Relaxed structures from a DFT study of a regular Al-O bond near the interface of amorphous ZrO2 on amorphous Al2O3

They can include metastable forms and reference structures, such as a clean host or a free molecule. Learned potentials proposed many of the starting structures, and made any amorphous part.

A reaction's end (Al52H2O158Zr40), relaxed in r2SCAN:
252
Lattice="11 0 0 0 11 0 0 0 23.5601" pbc="T T T"
O 0.701 4.497 0.13
Al 3.298 7.12 0.064
Zr 0.025 6.549 0.158
Zr 4.62 2.241 0.418
Zr 1.109 9.453 0.368
O 9.597 3.087 0.503
O 3.737 5.393 0.537
O 7.078 7.222 0.536
O 2.303 0.141 0.562
Zr 8.118 1.78 0.805
O 10.088 8.282 1.037
Zr 8.028 8.9 1.032
Zr 4.479 9.97 1.032
O 1.66 7.542 1.269
O 4.376 7.758 1.407
O 8.593 10.927 1.409
O 7.435 4.958 1.598
O 0.84 1.932 1.654
O 6.311 9.803 1.742
Zr 5.349 5.781 1.879
O 4.337 1.059 1.987
O 4.997 3.658 2.002
O 10.213 5.857 2.109
Zr 10.995 3.797 2.155
O 0.758 9.797 2.384
O 6.954 1.604 2.584
O 3.326 9.859 2.697
Zr 2.081 0.59 2.753
Zr 10.629 8.05 3.049
O 1.608 4.315 3.072
O 8.494 8.924 3.098
Zr 2.954 7.919 3.233
Zr 8.286 5.334 3.399
O 3.924 6.135 3.365
O 6.636 6.689 3.382
Zr 7.436 10.77 3.433
Zr 5.18 2.381 3.59
O 9.49 3.595 3.573
O 1.234 7.05 3.917
O 3.284 1.609 4.1
O 9.072 0.745 4.199
O 6.942 3.926 4.225
O 9.381 6.955 4.396
O 6.05 9.575 4.439
O 0.978 0.752 4.459
Zr 2.65 4.999 4.61
O 4.399 3.913 4.701
Zr 7.449 7.946 4.87
Zr 8.35 2.507 5.034
O 10.897 8.97 4.957
O 3.421 8.401 5.136
O 6.481 1.456 5.162
Zr 10.411 10.843 5.519
O 8.464 9.682 5.627
O 1.801 3.413 5.657
O 7.51 5.987 5.721
Zr 2.336 1.427 5.967
Zr 5.808 4.774 5.992
Zr 10.895 7.154 6.059
Zr 4.762 9.471 6.122
O 1.591 5.933 6.175
O 4.151 0.444 6.262
O 10.03 1.981 6.299
O 10.179 5.174 6.294
O 4.149 5.936 6.444
O 7.694 3.465 6.729
O 6.49 8.333 6.65
O 1.305 10.878 6.772
O 4.838 3.289 7.207
Zr 0.726 4.148 7.231
Zr 5.756 1.456 7.424
O 1.085 8.112 7.448
Zr 8.48 5.252 7.55
O 9.369 7.321 7.649
Zr 7.804 9.735 7.558
O 9.927 10.487 7.567
O 7.786 0.845 7.666
Zr 2.869 6.929 7.684
O 1.549 2.345 7.927
O 5.815 10.396 7.895
O 6.413 5.315 7.99
O 3.746 8.777 7.951
Zr 9.55 1.657 8.278
Zr 0.735 9.897 8.45
O 9.997 3.767 8.455
O 1.521 5.491 8.563
O 3.967 1.042 8.844
Zr 5.086 4.243 9.049
O 6.169 2.449 9.234
O 4.087 6.093 9.425
O 10.982 0.766 9.545
O 8.411 9.341 9.452
Zr 4.313 10.09 9.511
O 8.584 5.595 9.594
Zr 2.263 1.801 9.773
O 3.191 3.681 9.809
O 2.19 10.466 9.815
Zr 9.468 7.482 9.88
O 0.062 8.74 10.041
O 5.781 8.537 10.116
O 8.946 2.238 10.191
O 2.296 7.454 10.294
Zr 2.112 5.382 10.517
O 5.854 0.008 10.621
O 0.769 3.788 10.66
Zr 9.584 4.121 10.678
Zr 5.661 1.922 11.146
O 5.601 4.069 11.102
Zr 4.481 7.33 11.076
Zr 7.285 9.655 11.141
O 10.586 6.144 11.169
O 3.737 1.611 11.447
O 3.7 9.187 11.441
Zr 10.205 0.913 11.5
O 8.355 7.865 11.478
Zr 1.586 9.012 11.554
O 1.311 1.5 11.759
O 8.25 0.343 11.941
O 3.285 5.948 12.181
O 6.141 6.622 12.245
O 8.188 4.553 12.28
Al 6.447 4.903 12.341
O 10.969 10.143 12.277
O 10.206 2.799 12.37
Al 0.919 3.248 12.383
Al 2.758 1.235 12.909
Al 10.767 6.455 12.931
O 6.506 2.043 12.985
O 1.183 7.548 13.028
Al 7.578 7.441 13.072
O 6.96 9.16 13.126
O 0.838 4.925 13.185
O 2.132 10.466 13.391
Al 8.105 1.196 13.579
O 2.258 2.928 13.552
H 9.751 4.68 13.598
O 4.259 0.623 13.801
Al 2.708 6.584 13.78
O 9.149 6.838 13.767
O 9.842 0.691 13.879
O 6.476 4.515 14.085
O 3.571 8.164 14.11
Al 0.353 10.633 14.063
Al 8.214 4.301 14.208
H 10.043 4.421 14.252
Al 5.636 1.465 14.436
Al 3.602 9.997 14.419
O 8.582 2.645 14.585
O 4.336 5.798 14.656
O 7.007 0.366 14.771
Al 1.602 4.102 14.854
O 6.729 7.372 14.868
Al 6.843 9.578 14.857
O 0.903 1.171 15.061
Al 10.26 2.04 15.109
Al 4.884 7.472 15.155
O 1.947 5.853 15.282
Al 5.277 4.519 15.363
O 10.867 9.596 15.405
O 10.904 3.763 15.498
O 5.158 9.465 15.453
O 5.198 2.699 15.643
O 8.267 9.124 15.81
O 8.437 5.153 15.872
Al 8.297 7.234 15.889
O 3.112 10.812 15.948
Al 2.22 1.333 16.219
O 2.447 3.195 16.175
O 10.033 7.005 16.392
O 9.721 1.167 16.546
Al 10.291 5.159 16.617
Al 9.324 10.371 16.558
Al 0.073 8.406 16.694
O 4.285 7.271 16.825
Al 2.325 6.246 17.016
O 5.821 4.858 17.059
Al 4.354 10.254 17.173
Al 5.534 2.326 17.411
O 1.639 7.89 17.364
O 7.264 2.848 17.537
Al 7.629 4.724 17.48
O 5.358 0.638 17.636
O 0.765 5.449 17.55
O 7.403 7.021 17.561
Al 8.54 1.652 17.733
O 10.341 9.632 17.823
O 8.022 10.975 17.776
O 2.49 1.532 17.93
Al 5.65 7.529 17.916
Al 2.526 3.373 17.981
O 9.559 4.379 18.077
O 3.204 5.139 18.123
O 5.537 9.244 18.123
O 2.975 10.049 18.38
O 4.417 3.117 18.619
Al 4.917 4.935 18.665
Al 6.804 10.268 18.804
Al 2.138 8.64 18.887
O 1.136 3.507 19.141
Al 0.144 5.027 19.224
O 7.59 5.097 19.248
O 9.136 2.043 19.318
O 5.344 6.561 19.33
Al 2.676 0.481 19.437
Al 8.005 6.953 19.404
Al 10.679 10.343 19.414
O 9.734 6.85 19.635
O 7.619 8.841 19.603
O 0.843 0.602 19.719
Al 8.78 3.82 19.755
O 0.689 8.97 19.855
O 1.115 6.215 20.176
O 3.056 7.887 20.156
O 6.679 0.396 20.26
Al 0.965 2.265 20.384
O 2.72 1.969 20.478
O 5.313 4.427 20.468
Al 3.947 3.187 20.589
Al -0.001 7.532 20.596
O 9.434 10.762 20.562
Al 8.238 1.253 20.694
O 10.216 4.237 20.725
O 3.736 10.608 20.744
O 7.795 3.012 21.025
Al 2.69 6.285 20.999
O 7.273 6.972 21.143
Al 5.733 6.084 21.162
O 2.952 4.501 21.344
Al 7.242 8.715 21.326
Al 5.259 0.267 21.436
Al 3.961 8.854 21.374
O 5.044 2.206 21.596
O 5.654 9.353 21.689
Al 6.355 3.455 21.837
O 4.325 6.934 21.929
O 0.409 2.394 22.086
O 0.05 8.052 22.3
Al 9.501 10.614 22.314
O 8.434 0.998 22.476
Al 10.315 3.845 22.536
O 6.39 5.069 22.576
O 8.374 9.277 22.568
O 1.945 6.342 22.656
O 9.396 5.495 22.942
O 3.101 8.911 23.031
Al 2.467 4.534 23.112
O 0.036 10.945 23.068
O 5.087 0.342 23.218
O 2.734 2.761 23.435
Al 1.242 1.521 23.481
O 6.562 2.703 23.5
Al 7.734 5.689 23.53

A reaction's end (Al52H2O158Zr40), relaxed in r2SCAN:
252
Lattice="11 0 0 0 11 0 0 0 23.5601" pbc="T T T"
O 0.709 4.5 0.136
Al 3.306 7.122 0.061
Zr 0.03 6.55 0.16
Zr 4.625 2.252 0.417
Zr 1.112 9.453 0.36
O 9.606 3.09 0.512
O 3.744 5.394 0.534
O 7.068 7.23 0.536
O 2.313 0.138 0.56
Zr 8.122 1.782 0.807
O 10.081 8.277 1.032
Zr 8.025 8.909 1.033
Zr 4.481 9.976 1.028
O 1.657 7.543 1.281
O 4.377 7.76 1.406
O 8.594 10.926 1.392
O 7.439 4.963 1.581
O 0.851 1.931 1.658
O 6.309 9.813 1.749
Zr 5.361 5.787 1.866
O 4.334 1.063 1.984
O 5.001 3.66 2.001
O 10.223 5.856 2.106
Zr 0.003 3.794 2.15
O 0.761 9.799 2.38
O 6.958 1.603 2.575
Zr 2.093 0.584 2.749
O 3.334 9.855 2.699
Zr 10.634 8.047 3.032
O 1.62 4.315 3.059
O 8.496 8.928 3.091
Zr 2.962 7.917 3.232
Zr 8.287 5.332 3.381
O 3.937 6.135 3.363
O 6.644 6.698 3.357
Zr 7.431 10.766 3.449
Zr 5.188 2.369 3.579
O 9.491 3.598 3.561
O 1.237 7.054 3.921
O 9.099 0.748 4.134
O 3.306 1.578 4.111
O 6.934 3.915 4.201
O 9.38 6.951 4.374
O 6.034 9.545 4.428
O 0.993 0.743 4.456
Zr 2.665 4.992 4.591
O 4.399 3.894 4.7
Zr 7.455 7.946 4.843
O 10.884 8.968 4.943
Zr 8.345 2.49 4.992
O 6.5 1.415 5.125
O 3.422 8.384 5.145
Zr 10.406 10.848 5.482
O 1.822 3.393 5.634
O 8.428 9.737 5.583
O 7.498 5.977 5.671
Zr 2.351 1.403 5.968
Zr 5.807 4.741 5.982
Zr 10.912 7.166 6.033
Zr 4.774 9.447 6.124
O 10.022 1.943 6.247
O 1.62 5.92 6.16
O 4.171 0.421 6.283
O 10.214 5.182 6.265
O 4.168 5.914 6.453
O 6.505 8.311 6.636
O 7.726 3.471 6.686
O 1.311 10.858 6.77
O 4.879 3.253 7.207
Zr 0.767 4.141 7.196
Zr 8.492 5.284 7.439
O 1.105 8.094 7.431
Zr 5.755 1.41 7.465
O 9.338 7.409 7.543
Zr 7.824 9.689 7.542
O 9.93 10.462 7.544
O 7.78 0.815 7.652
Zr 2.878 6.912 7.672
O 1.557 2.324 7.904
O 5.828 10.349 7.924
O 6.43 5.294 7.973
O 3.75 8.751 7.95
Zr 9.573 1.59 8.224
O 10.048 3.713 8.389
Zr 0.74 9.866 8.437
O 1.508 5.489 8.553
O 3.971 1.01 8.861
Zr 5.12 4.226 9.05
O 6.168 2.432 9.284
O 8.685 5.622 9.429
O 4.107 6.064 9.449
O 0.014 0.737 9.522
O 8.399 9.347 9.473
Zr 4.294 10.056 9.523
O 3.206 3.635 9.706
Zr 2.235 1.759 9.769
O 2.182 10.437 9.81
Zr 9.429 7.481 9.915
O 0.057 8.688 10.029
O 8.965 2.179 10.089
O 5.75 8.518 10.143
O 2.304 7.418 10.296
Zr 9.67 4.092 10.453
Zr 2.21 5.326 10.47
O 0.82 3.803 10.665
O 5.79 10.992 10.675
Zr 4.453 7.33 11.116
Zr 7.254 9.665 11.15
Zr 5.591 1.918 11.179
O 5.44 4.053 11.166
O 10.417 6.104 11.248
Zr 10.167 0.915 11.466
O 3.657 1.616 11.451
O 8.281 7.846 11.495
O 3.655 9.165 11.47
Zr 1.533 8.96 11.577
O 1.234 1.506 11.775
O 8.011 4.503 11.752
O 8.212 0.353 11.946
O 3.226 5.926 12.205
O 10.109 2.84 12.252
O 6.091 6.598 12.294
O 10.928 10.125 12.26
Al 0.827 3.276 12.405
Al 6.378 4.872 12.357
H 8.639 4.578 12.547
Al 2.685 1.257 12.925
O 6.479 2.072 13
Al 10.633 6.371 13.017
O 1.086 7.499 13.035
Al 7.496 7.471 13.107
O 6.888 9.178 13.129
O 0.716 4.896 13.278
O 2.091 10.462 13.387
H 9.396 4.748 13.512
Al 8.081 1.192 13.586
O 2.183 2.943 13.553
O 4.206 0.658 13.812
O 9.846 0.739 13.844
Al 2.622 6.588 13.772
O 9.056 6.988 13.889
Al 0.319 10.638 14.047
O 6.66 4.559 14.097
O 3.509 8.15 14.123
Al 5.607 1.466 14.443
Al 3.557 10.006 14.42
Al 8.338 4.252 14.568
O 4.392 5.778 14.637
O 8.54 2.566 14.696
O 6.968 0.355 14.759
Al 1.513 4.11 14.87
O 6.681 7.43 14.912
Al 6.799 9.569 14.876
O 0.888 1.173 15.06
Al 10.259 2.039 15.147
Al 4.839 7.466 15.156
O 1.965 5.844 15.291
Al 5.368 4.549 15.352
O 5.1 9.481 15.445
O 10.842 9.621 15.41
O 10.804 3.783 15.527
O 5.242 2.743 15.635
Al 8.346 7.281 15.831
O 8.242 9.159 15.832
O 8.458 5.205 16.031
O 3.073 10.817 15.953
Al 2.192 1.339 16.231
O 2.386 3.194 16.178
O 10.063 7.03 16.405
O 9.747 1.164 16.587
Al 9.314 10.383 16.588
Al 10.31 5.187 16.673
Al 0.088 8.435 16.699
O 4.265 7.259 16.833
Al 2.354 6.264 17.018
O 5.832 4.883 17.081
Al 4.345 10.274 17.156
Al 5.559 2.357 17.413
O 1.652 7.911 17.362
O 5.359 0.663 17.598
O 7.287 2.901 17.581
Al 7.61 4.835 17.589
O 0.797 5.464 17.568
O 7.416 7.011 17.589
O 8.018 0.008 17.795
Al 8.553 1.682 17.756
O 10.341 9.639 17.839
O 2.496 1.537 17.937
Al 5.656 7.534 17.908
Al 2.524 3.379 17.976
O 3.202 5.142 18.133
O 5.545 9.256 18.085
O 9.606 4.438 18.171
O 2.993 10.061 18.385
O 4.421 3.123 18.614
Al 4.899 4.945 18.673
Al 6.791 10.287 18.8
Al 2.152 8.653 18.888
O 1.153 3.508 19.155
Al 0.172 5.021 19.24
O 9.161 2.061 19.339
O 7.61 5.138 19.342
O 5.342 6.572 19.329
Al 2.679 0.49 19.442
Al 8.009 7.005 19.441
Al 10.686 10.352 19.425
O 7.591 8.871 19.615
O 0.848 0.613 19.724
O 9.724 6.933 19.683
Al 8.808 3.842 19.794
O 0.715 8.993 19.865
O 1.115 6.232 20.186
O 3.066 7.893 20.156
O 6.672 0.413 20.261
Al 0.972 2.269 20.398
O 2.727 1.97 20.49
O 5.308 4.436 20.465
Al 3.947 3.194 20.59
Al 0.019 7.563 20.614
O 9.437 10.767 20.57
Al 8.242 1.262 20.697
O 3.737 10.615 20.75
O 10.245 4.248 20.761
O 7.802 3.019 21.034
Al 2.695 6.293 21.003
Al 5.739 6.095 21.156
O 7.261 7.008 21.171
O 2.951 4.507 21.345
Al 7.233 8.746 21.341
Al 5.255 0.281 21.443
Al 3.961 8.862 21.379
O 5.046 2.219 21.601
O 5.647 9.373 21.712
Al 6.36 3.462 21.838
O 4.327 6.94 21.931
O 0.418 2.392 22.098
O 0.085 8.08 22.319
Al 9.505 10.627 22.323
O 8.436 1.007 22.476
Al 10.328 3.846 22.552
O 6.393 5.077 22.569
O 8.379 9.289 22.572
O 1.95 6.345 22.661
O 9.401 5.507 22.948
O 3.101 8.912 23.033
Al 2.472 4.537 23.113
O 0.041 10.954 23.076
O 5.092 0.356 23.224
O 2.739 2.765 23.436
Al 1.251 1.518 23.485
O 6.568 2.713 23.501
Al 7.735 5.708 23.515

A reaction's end (Al52H2O158Zr40), relaxed in HSE06:
252
Lattice="11 0 0 0 11 0 0 0 23.5601" pbc="T T T"
Al 3.304 7.122 0.074
O 0.706 4.498 0.152
Zr 0.03 6.545 0.173
Zr 4.621 2.225 0.427
Zr 1.103 9.456 0.382
O 9.6 3.076 0.513
O 3.749 5.398 0.548
O 7.119 7.234 0.51
O 2.286 0.144 0.575
Zr 8.114 1.788 0.795
Zr 8.041 8.891 1.02
Zr 4.473 9.97 1.039
O 10.089 8.271 1.05
O 1.653 7.556 1.269
O 4.374 7.748 1.428
O 8.565 10.939 1.406
O 7.417 4.974 1.603
O 0.849 1.944 1.674
O 6.31 9.785 1.714
Zr 5.335 5.76 1.909
O 4.347 1.046 1.991
O 4.988 3.646 2.013
O 10.218 5.844 2.109
Zr 10.994 3.809 2.172
O 0.738 9.813 2.373
O 6.956 1.617 2.589
O 3.301 9.848 2.678
Zr 2.066 0.58 2.756
O 1.58 4.318 3.122
Zr 10.635 8.063 3.062
O 8.492 8.935 3.089
Zr 2.966 7.909 3.231
Zr 8.281 5.343 3.397
O 3.917 6.118 3.374
O 6.647 6.692 3.383
Zr 7.434 10.77 3.368
Zr 5.169 2.376 3.603
O 9.474 3.595 3.567
O 1.244 7.085 3.906
O 3.273 1.595 4.098
O 9.021 0.713 4.236
O 6.952 3.949 4.227
O 9.388 6.961 4.387
O 6.096 9.623 4.45
O 0.969 0.733 4.46
Zr 2.67 4.979 4.628
O 4.415 3.909 4.712
Zr 7.466 7.962 4.87
Zr 8.334 2.507 5.027
O 10.909 8.97 4.955
O 3.48 8.411 5.103
O 6.439 1.528 5.194
Zr 10.396 10.835 5.533
O 1.827 3.408 5.685
O 7.52 6.01 5.727
O 8.52 9.609 5.676
Zr 2.317 1.411 5.955
Zr 5.84 4.768 5.998
Zr 10.916 7.163 6.066
Zr 4.78 9.482 6.121
O 1.616 5.943 6.163
O 4.127 0.443 6.282
O 10.01 1.951 6.289
O 10.225 5.185 6.301
O 4.168 5.922 6.455
O 6.494 8.359 6.633
O 7.744 3.501 6.701
O 1.274 10.885 6.776
O 4.882 3.301 7.215
Zr 0.754 4.156 7.243
Zr 5.74 1.454 7.435
O 1.115 8.119 7.437
Zr 8.518 5.263 7.533
Zr 7.801 9.757 7.558
O 9.916 10.5 7.582
O 7.777 0.857 7.665
Zr 2.892 6.926 7.668
O 9.428 7.288 7.663
O 1.561 2.34 7.934
O 3.776 8.764 7.935
O 5.812 10.4 7.89
O 6.447 5.305 7.983
Zr 9.557 1.656 8.27
O 10.029 3.761 8.44
O 1.57 5.489 8.547
Zr 0.723 9.898 8.45
O 3.987 1.034 8.871
Zr 5.128 4.252 9.045
O 6.167 2.445 9.234
O 4.113 6.085 9.442
O 8.38 9.299 9.432
O 10.978 0.753 9.539
Zr 4.319 10.075 9.506
O 8.609 5.586 9.573
Zr 2.287 1.795 9.766
O 3.228 3.664 9.787
O 2.193 10.455 9.784
Zr 9.466 7.47 9.887
O 0.066 8.724 10.029
O 5.762 8.544 10.133
O 8.981 2.248 10.175
O 2.312 7.434 10.3
Zr 2.182 5.364 10.487
O 5.85 0.001 10.628
O 0.8 3.833 10.667
Zr 9.604 4.13 10.669
Zr 5.636 1.917 11.129
O 5.619 4.06 11.091
Zr 4.474 7.338 11.089
Zr 7.285 9.653 11.136
O 10.542 6.147 11.185
O 3.679 9.183 11.426
Zr 10.218 0.927 11.489
O 3.727 1.615 11.454
O 8.352 7.875 11.474
Zr 1.58 8.999 11.543
O 1.314 1.518 11.735
O 8.27 0.33 11.914
O 3.285 5.945 12.181
O 6.141 6.618 12.231
O 10.217 2.815 12.337
O 8.198 4.551 12.263
Al 6.462 4.901 12.325
O 10.988 10.157 12.258
Al 0.925 3.268 12.378
Al 2.745 1.239 12.911
Al 10.76 6.449 12.935
O 6.495 2.024 12.954
O 1.174 7.548 13.015
Al 7.574 7.44 13.063
O 6.958 9.158 13.111
O 0.83 4.93 13.21
O 2.128 10.473 13.391
Al 8.102 1.192 13.55
O 2.237 2.924 13.558
H 9.76 4.635 13.568
O 4.242 0.635 13.813
O 9.85 0.708 13.848
Al 2.703 6.579 13.78
O 9.134 6.821 13.77
O 6.483 4.524 14.068
O 3.56 8.166 14.11
Al 0.349 10.638 14.056
Al 8.218 4.309 14.196
H 10.037 4.425 14.246
Al 5.636 1.466 14.421
Al 3.592 10.004 14.425
O 8.576 2.645 14.552
O 7.006 0.361 14.742
O 4.338 5.807 14.655
Al 6.836 9.571 14.843
Al 1.583 4.097 14.863
O 6.723 7.388 14.863
O 0.886 1.167 15.071
Al 10.246 2.041 15.099
Al 4.875 7.481 15.156
O 1.948 5.847 15.287
Al 5.287 4.53 15.35
O 5.15 9.473 15.44
O 10.853 9.601 15.398
O 10.886 3.763 15.505
O 5.205 2.713 15.621
O 8.259 9.126 15.804
O 8.433 5.151 15.872
Al 8.293 7.235 15.881
O 3.098 10.807 15.955
Al 2.208 1.329 16.223
O 2.432 3.187 16.18
O 10.027 7.01 16.39
O 9.683 1.165 16.524
Al 10.275 5.159 16.623
Al 9.314 10.371 16.552
Al 0.065 8.414 16.691
O 4.297 7.281 16.826
Al 2.299 6.239 17.02
O 5.816 4.854 17.054
Al 4.35 10.264 17.174
Al 5.523 2.344 17.392
O 1.628 7.89 17.369
O 7.254 2.853 17.53
Al 7.621 4.727 17.482
O 5.339 0.659 17.608
O 0.746 5.45 17.559
O 7.403 7.016 17.562
Al 8.517 1.648 17.726
O 10.344 9.65 17.817
O 8.014 10.969 17.778
O 2.473 1.528 17.933
Al 5.655 7.537 17.916
Al 2.52 3.368 17.985
O 9.549 4.381 18.084
O 3.191 5.141 18.115
O 5.542 9.255 18.118
O 2.973 10.046 18.388
O 4.406 3.126 18.609
Al 4.903 4.941 18.654
Al 6.815 10.254 18.816
Al 2.128 8.639 18.894
O 1.134 3.511 19.15
Al 0.133 5.026 19.235
O 9.116 2.038 19.308
O 7.583 5.094 19.25
O 5.337 6.561 19.324
Al 2.67 0.481 19.438
Al 8.004 6.942 19.408
Al 10.676 10.348 19.414
O 7.623 8.832 19.607
O 0.841 0.603 19.735
O 9.732 6.832 19.653
Al 8.771 3.812 19.753
O 0.67 8.963 19.852
O 1.109 6.207 20.194
O 3.035 7.891 20.175
O 6.672 0.386 20.264
Al 0.971 2.271 20.395
O 2.724 1.972 20.471
O 5.301 4.429 20.464
Al 3.943 3.194 20.593
Al 10.996 7.525 20.608
O 9.43 10.769 20.561
Al 8.228 1.252 20.689
O 10.208 4.212 20.733
O 3.726 10.607 20.75
O 7.778 3.003 21.014
Al 2.684 6.285 21.018
O 7.264 6.974 21.137
Al 5.729 6.081 21.155
Al 7.237 8.713 21.328
Al 5.248 0.261 21.437
O 2.951 4.502 21.361
Al 3.954 8.855 21.382
O 5.035 2.21 21.604
O 5.649 9.352 21.68
Al 6.349 3.451 21.835
O 4.321 6.933 21.93
O 0.426 2.397 22.102
O 0.052 8.033 22.314
Al 9.498 10.625 22.31
O 8.438 1.01 22.475
Al 10.322 3.843 22.551
O 6.403 5.065 22.564
O 8.37 9.29 22.565
O 1.948 6.337 22.677
O 9.406 5.486 22.957
Al 2.475 4.536 23.128
O 3.112 8.915 23.05
O 0.028 10.931 23.077
O 5.06 0.335 23.218
Al 1.245 1.534 23.503
O 6.553 2.695 23.503
O 2.748 2.765 23.455
Al 7.738 5.684 23.531
